Relaxed structures: Pm-3m LaB6(111) on P63/mmc Ru(0001)

3 cells of LaB6(111) on 13 of Ru(0001), with [11-2] along [7-5-20]; the film is strained by −4.2% and −4.2% in the plane and +3.4% along its normal. The learned potential PET-MAD placed the film on the substrate, for up to three pairs of terminations. DFT then relaxed up to 6 Å on each side of the interface, with the rest of the substrate held and the rest of the film rigid, and the same atoms of each slab alone.

The interface (90 B, 15 La and 78 Ru atoms), relaxed in r2SCAN+rVV10:
183
Lattice="-2.6992 9.3502 0 -6.7479 -7.0126 0 0 0 38.4" pbc="T T F"
Ru -6.747 -5.455 7.532
Ru -5.397 -3.118 7.532
Ru -6.747 -0.78 7.532
Ru -4.048 -0.78 7.532
Ru -1.349 -0.78 7.532
Ru -8.097 1.557 7.532
Ru -5.397 1.557 7.532
Ru -2.698 1.557 7.532
Ru -6.747 3.895 7.532
Ru -4.048 3.895 7.532
Ru -1.349 3.895 7.532
Ru -5.397 6.232 7.532
Ru -2.698 6.232 7.532
Ru -6.748 -3.896 9.584
Ru -4.049 -3.896 9.584
Ru -8.097 -1.558 9.584
Ru -5.398 -1.558 9.584
Ru -2.699 -1.558 9.584
Ru -6.748 0.78 9.584
Ru -4.049 0.78 9.584
Ru -1.349 0.78 9.584
Ru -8.097 3.117 9.584
Ru -5.398 3.117 9.584
Ru -2.699 3.117 9.584
Ru -4.049 5.455 9.584
Ru -2.699 7.792 9.584
Ru -6.749 -5.455 11.736
Ru -5.399 -3.118 11.736
Ru -6.749 -0.78 11.736
Ru -4.049 -0.78 11.736
Ru -1.35 -0.78 11.736
Ru -8.098 1.557 11.736
Ru -5.399 1.557 11.736
Ru -2.7 1.557 11.736
Ru -6.749 3.895 11.736
Ru -4.049 3.895 11.736
Ru -1.35 3.895 11.736
Ru -5.399 6.232 11.736
Ru -2.7 6.232 11.736
Ru -6.75 -3.896 13.886
Ru -4.058 -3.89 13.886
Ru -8.107 -1.557 13.881
Ru -5.407 -1.551 13.884
Ru -2.691 -1.56 13.872
Ru -6.763 0.789 13.873
Ru -4.049 0.791 13.867
Ru -1.344 0.778 13.893
Ru -8.104 3.128 13.893
Ru -5.399 3.131 13.893
Ru -2.69 3.132 13.878
Ru -4.054 5.464 13.883
Ru -2.701 7.797 13.887
Ru -6.749 -5.462 16.028
Ru -5.41 -3.121 16.002
Ru -6.783 -0.76 15.973
Ru -4.031 -0.798 15.956
Ru -1.365 -0.817 16
Ru -8.108 1.547 16.007
Ru -5.429 1.548 15.973
Ru -2.682 1.572 15.976
Ru -6.756 3.898 16.016
Ru -4.015 3.888 15.987
Ru -1.346 3.888 16.013
Ru -5.4 6.215 16.004
Ru -2.712 6.214 15.999
Ru -4.042 0.774 17.928
Ru -4.032 -3.905 18.089
Ru -6.733 -3.827 18.123
Ru -8.062 -1.56 18.124
Ru -2.723 -1.57 18.075
Ru -5.361 -1.501 18.056
Ru -6.753 0.75 18.078
Ru -1.407 0.784 18.148
Ru -5.421 3.031 18.106
Ru -8.11 3.06 18.081
Ru -2.695 3.089 18.1
Ru -4.093 5.365 18.126
Ru -2.751 7.815 18.119
B -6.717 -0.775 19.832
B -4.059 3.642 19.834
B -1.589 -0.861 19.852
B -5.369 4.809 19.933
B -7.14 -2.477 19.985
B -2.626 9.052 19.957
B -5.491 -2.041 20.074
B -1.211 0.794 20.224
B -5.726 3.143 20.157
La -4.133 0.659 20.639
La -5.513 -4.811 20.805
La -2.79 6.118 20.763
B -2.54 -1.716 21.041
B -4.232 -2.212 21.132
B -6.981 0.452 21.054
B -8.219 1.681 21.111
B -2.905 3.236 21.071
B -5.672 5.954 21.11
B -1.649 2.019 21.196
B -6.555 2.162 21.172
B -1.24 3.71 21.15
B -3.511 -1.47 22.547
B -3.915 -3.16 22.576
B -7.964 0.685 22.551
B -6.316 1.158 22.57
B -2.643 2.295 22.588
B -7.562 2.362 22.592
B -0.976 2.781 22.611
B -2.232 3.956 22.577
B -4.968 6.694 22.554
La -6.398 -1.688 23.011
La -1 -0.108 23.031
La -5.066 3.779 23.045
B -4.8 -4.068 23.646
B -3.876 -0.301 23.648
B -2.546 5.158 23.646
B -3.772 6.376 23.641
B -2.101 6.828 23.638
B -6.483 -4.547 23.654
B -5.121 0.89 23.658
B -3.471 1.377 23.661
B -7.926 3.582 23.65
B -6.202 -5.509 25.082
B -5.771 -3.831 25.082
B -4.85 -0.065 25.084
B -3.188 0.411 25.085
B -4.43 1.616 25.088
B -7.237 4.31 25.081
B -3.513 5.411 25.078
B -1.84 5.864 25.076
B -3.067 7.084 25.076
La -3.256 -2.456 25.627
La -7.305 1.44 25.627
La -1.906 2.999 25.627
B -6.111 -2.616 26.135
B -7.367 -1.463 26.138
B -5.739 -0.954 26.136
B -1.968 0.095 26.138
B -0.341 0.604 26.136
B -4.761 2.838 26.135
B -6.017 3.991 26.138
B -4.39 4.5 26.136
B -3.411 8.293 26.135
B -7.09 -2.397 27.584
B -5.443 -1.911 27.586
B -1.692 -0.838 27.584
B -6.686 -0.727 27.584
B -1.288 0.831 27.584
B -5.741 3.058 27.584
B -4.093 3.543 27.586
B -5.337 4.727 27.584
B -2.744 8.997 27.586
La -5.503 -4.797 28.122
La -4.153 0.658 28.122
La -2.803 6.112 28.122
B -4.212 -2.219 28.623
B -2.574 -1.751 28.621
B -7.036 0.492 28.621
B -8.26 1.677 28.623
B -6.623 2.145 28.621
B -1.637 2.05 28.621
B -2.862 3.236 28.623
B -1.224 3.703 28.621
B -5.686 5.946 28.621
B -3.929 -3.159 30.094
B -3.523 -1.529 30.097
B -7.978 0.737 30.094
B -6.362 1.203 30.092
B -2.58 2.295 30.094
B -7.572 2.367 30.097
B -0.964 2.761 30.092
B -2.174 3.925 30.097
B -5.013 6.657 30.092
La -6.408 -1.681 30.501
La -1.01 -0.123 30.501
La -5.059 3.773 30.501
B -6.395 -4.578 30.942
B -4.868 -4.136 30.949
B -3.899 -0.223 30.945
B -5.046 0.877 30.942
B -3.518 1.318 30.949
B -7.947 3.673 30.945
B -2.549 5.231 30.945
B -3.696 6.331 30.942
B -2.169 6.772 30.949

The strained slab of Pm-3m LaB6(111) alone (90 B and 15 La atoms), relaxed in r2SCAN+rVV10:
105
Lattice="-2.6992 9.3502 0 -6.7479 -7.0126 0 0 0 24" pbc="T T F"
B -7.105 -2.413 6.588
B -5.57 -1.972 6.592
B -6.72 -0.865 6.588
B -1.707 -0.854 6.588
B -1.322 0.694 6.588
B -5.755 3.042 6.588
B -4.221 3.482 6.592
B -5.37 4.59 6.588
B -2.871 8.936 6.592
La -5.562 -4.868 7.089
La -4.213 0.587 7.089
La -2.863 6.041 7.089
B -4.275 -2.293 7.501
B -2.63 -1.816 7.5
B -7.088 0.417 7.5
B -8.323 1.603 7.501
B -1.69 1.975 7.5
B -6.679 2.079 7.5
B -2.925 3.161 7.501
B -1.28 3.638 7.5
B -5.739 5.871 7.5
B -4.003 -3.252 8.956
B -3.592 -1.571 8.956
B -8.052 0.644 8.956
B -6.393 1.129 8.954
B -2.654 2.203 8.956
B -7.641 2.324 8.956
B -0.994 2.687 8.954
B -2.243 3.883 8.956
B -5.043 6.583 8.954
La -6.467 -1.75 9.486
La -1.069 -0.191 9.486
La -5.117 3.704 9.486
B -6.534 -4.623 10.032
B -4.864 -4.148 10.031
B -3.939 -0.378 10.031
B -5.185 0.831 10.032
B -3.515 1.306 10.031
B -7.988 3.518 10.031
B -2.589 5.076 10.031
B -3.835 6.285 10.032
B -2.165 6.761 10.031
B -6.261 -5.581 11.463
B -5.83 -3.905 11.463
B -4.912 -0.127 11.463
B -3.247 0.339 11.462
B -4.481 1.549 11.463
B -7.295 4.235 11.462
B -3.562 5.327 11.463
B -1.897 5.793 11.462
B -3.131 7.004 11.463
La -3.312 -2.529 12.011
La -7.361 1.367 12.011
La -1.962 2.925 12.011
B -6.167 -2.689 12.519
B -7.423 -1.536 12.522
B -5.796 -1.027 12.52
B -2.025 0.022 12.522
B -0.397 0.531 12.52
B -4.817 2.765 12.519
B -6.073 3.918 12.522
B -4.446 4.427 12.52
B -3.467 8.22 12.519
B -7.146 -2.47 13.968
B -5.499 -1.984 13.969
B -1.748 -0.911 13.968
B -6.742 -0.801 13.968
B -1.344 0.758 13.968
B -5.797 2.985 13.968
B -4.149 3.47 13.969
B -5.393 4.654 13.968
B -2.8 8.924 13.969
La -5.559 -4.87 14.505
La -4.209 0.584 14.505
La -2.859 6.039 14.505
B -4.268 -2.292 15.006
B -2.63 -1.824 15.005
B -7.092 0.419 15.005
B -8.317 1.604 15.006
B -1.693 1.977 15.005
B -6.679 2.072 15.005
B -2.918 3.163 15.006
B -1.281 3.63 15.005
B -5.742 5.873 15.005
B -3.985 -3.232 16.478
B -3.579 -1.602 16.481
B -8.034 0.664 16.478
B -6.419 1.13 16.476
B -2.636 2.222 16.478
B -7.628 2.294 16.481
B -1.02 2.688 16.476
B -2.23 3.852 16.481
B -5.069 6.584 16.476
La -6.464 -1.754 16.885
La -1.066 -0.196 16.885
La -5.115 3.7 16.885
B -6.451 -4.651 17.326
B -4.924 -4.209 17.333
B -3.955 -0.296 17.329
B -5.102 0.803 17.326
B -3.574 1.245 17.333
B -8.004 3.6 17.329
B -2.605 5.158 17.329
B -3.752 6.258 17.326
B -2.225 6.699 17.333
